Relaxed structures: Fm-3m Pb(111) on Cmcm V2B3(010)

5 cells of Pb(111) on 6 of V2B3(010), with [1-21] along [100]; the film is strained by +1.5% and −0.6% in the plane and −0.4% along its normal. The learned potential PET-MAD placed the film on the substrate, for up to three pairs of terminations. DFT then relaxed up to 6 Å on each side of the interface, with the rest of the substrate held and the rest of the film rigid, and the same atoms of each slab alone.

The interface (B72Pb25V48), relaxed in r2SCAN+rVV10:
145
Lattice="0 6.0405 0 -8.9044 -3.0202 0 0 0 44.8" pbc="T T F"
V -8.161 -1.512 7.291
V -5.193 -1.512 7.291
V -8.161 1.508 7.291
V -5.193 1.508 7.291
V -2.225 1.508 7.291
V -2.225 4.529 7.291
B -6.676 -0.006 7.802
B -3.708 -0.006 7.802
B -0.739 -0.006 7.802
B -6.676 3.015 7.802
B -3.708 3.015 7.802
B -0.739 3.015 7.802
B -8.162 -0.001 8.771
B -5.193 -0.001 8.771
B -2.225 -0.001 8.771
B -8.162 3.02 8.771
B -5.193 3.02 8.771
B -2.225 3.02 8.771
V -6.678 -1.509 9.677
V -6.678 1.511 9.677
V -3.71 1.511 9.677
V -0.742 1.511 9.677
V -3.71 4.531 9.677
V -0.742 4.531 9.677
B -8.162 -0.001 10.503
B -5.194 -0.001 10.503
B -2.226 -0.001 10.503
B -8.162 3.019 10.503
B -5.194 3.019 10.503
B -2.226 3.019 10.503
B -6.678 0 11.361
B -3.71 0 11.361
B -0.742 0 11.361
B -6.678 3.02 11.361
B -3.71 3.02 11.361
B -0.742 3.02 11.361
V -8.162 -1.51 12.222
V -5.194 -1.51 12.222
V -8.162 1.51 12.222
V -5.194 1.51 12.222
V -2.226 1.51 12.222
V -2.226 4.53 12.222
B -6.678 0 13.085
B -3.71 0 13.085
B -0.742 0 13.085
B -6.678 3.02 13.085
B -3.71 3.02 13.085
B -0.742 3.02 13.085
B -8.162 0 14.025
B -5.194 0 14.025
B -2.226 0 14.025
B -8.162 3.02 14.025
B -5.194 3.02 14.025
B -2.226 3.02 14.025
V -6.678 -1.51 14.688
V -6.678 1.51 14.688
V -3.71 1.51 14.688
V -0.742 1.51 14.688
V -3.71 4.53 14.688
V -0.742 4.53 14.688
V -8.162 0 16.332
V -5.194 0 16.332
V -2.226 0 16.332
V -8.162 3.02 16.332
V -5.194 3.02 16.332
V -2.226 3.02 16.332
B -6.678 -1.51 16.995
B -6.678 1.51 16.995
B -3.71 1.51 16.995
B -0.742 1.51 16.995
B -3.71 4.53 16.995
B -0.742 4.53 16.995
B -8.162 -1.51 17.935
B -5.194 -1.51 17.935
B -8.162 1.51 17.935
B -5.194 1.51 17.935
B -2.226 1.51 17.935
B -2.226 4.53 17.935
V -6.678 0 18.798
V -3.71 0 18.798
V -0.742 0 18.798
V -6.678 3.02 18.798
V -3.71 3.02 18.798
V -0.742 3.02 18.798
B -8.163 -1.51 19.658
B -5.194 -1.511 19.657
B -8.163 1.509 19.658
B -5.194 1.51 19.659
B -2.226 1.51 19.658
B -2.226 4.529 19.658
B -6.678 -1.511 20.522
B -6.678 1.509 20.525
B -3.711 1.509 20.525
B -0.743 1.51 20.523
B -3.711 4.529 20.522
B -0.742 4.529 20.523
V -8.164 -0.001 21.372
V -5.195 0.001 21.368
V -2.226 0 21.371
V -8.164 3.018 21.371
V -5.194 3.016 21.369
V -2.225 3.017 21.373
B -6.678 -1.513 22.262
B -6.679 1.509 22.272
B -3.71 1.507 22.273
B -0.742 1.508 22.268
B -3.712 4.528 22.262
B -0.744 4.529 22.267
B -8.158 -1.511 23.165
B -5.195 -1.514 23.165
B -8.169 1.507 23.173
B -5.195 1.508 23.189
B -2.221 1.508 23.176
B -2.232 4.527 23.164
V -6.674 -0.01 23.819
V -3.714 -0.012 23.82
V -0.744 -0.003 23.824
V -6.679 3.026 23.82
V -3.713 3.025 23.822
V -0.741 3.018 23.826
Pb -5.203 -1.514 25.915
Pb -8.481 -1.517 26.022
Pb -1.929 4.526 26.013
Pb -7.411 1.494 26.116
Pb -3.024 1.514 26.139
Pb -6.86 -1.479 29.046
Pb -8.681 1.584 29.095
Pb -5.134 1.582 29.108
Pb -1.555 1.578 29.066
Pb -3.342 4.591 29.079
Pb -8.73 -2.484 31.931
Pb -6.949 0.536 31.931
Pb -3.387 0.536 31.931
Pb -5.168 3.556 31.931
Pb -1.606 3.556 31.931
Pb -8.728 -0.445 34.843
Pb -5.167 -0.445 34.843
Pb -1.605 -0.445 34.843
Pb -6.947 2.576 34.843
Pb -3.386 2.576 34.843
Pb -6.938 -1.433 37.584
Pb -8.719 1.588 37.584
Pb -5.157 1.588 37.584
Pb -1.596 1.588 37.584
Pb -3.377 4.608 37.584

The strained slab of Fm-3m Pb(111) alone (Pb25), relaxed in r2SCAN+rVV10:
25
Lattice="0 6.0405 0 -8.9044 -3.0202 0 0 0 25.6" pbc="T T F"
Pb -8.715 -0.6 7.3
Pb -5.153 -0.602 7.3
Pb -6.933 2.419 7.3
Pb -3.372 2.42 7.3
Pb -1.591 5.439 7.3
Pb -6.898 -1.557 9.96
Pb -8.678 1.463 9.96
Pb -5.116 1.463 9.96
Pb -1.555 1.462 9.96
Pb -3.336 4.483 9.961
Pb -8.677 -2.448 12.791
Pb -6.896 0.572 12.791
Pb -3.335 0.572 12.791
Pb -5.115 3.592 12.791
Pb -1.554 3.592 12.791
Pb -8.676 -0.408 15.703
Pb -5.114 -0.408 15.703
Pb -1.552 -0.408 15.703
Pb -6.895 2.612 15.703
Pb -3.333 2.612 15.703
Pb -6.886 -1.396 18.444
Pb -8.667 1.624 18.444
Pb -5.105 1.624 18.444
Pb -1.543 1.624 18.444
Pb -3.324 4.644 18.444
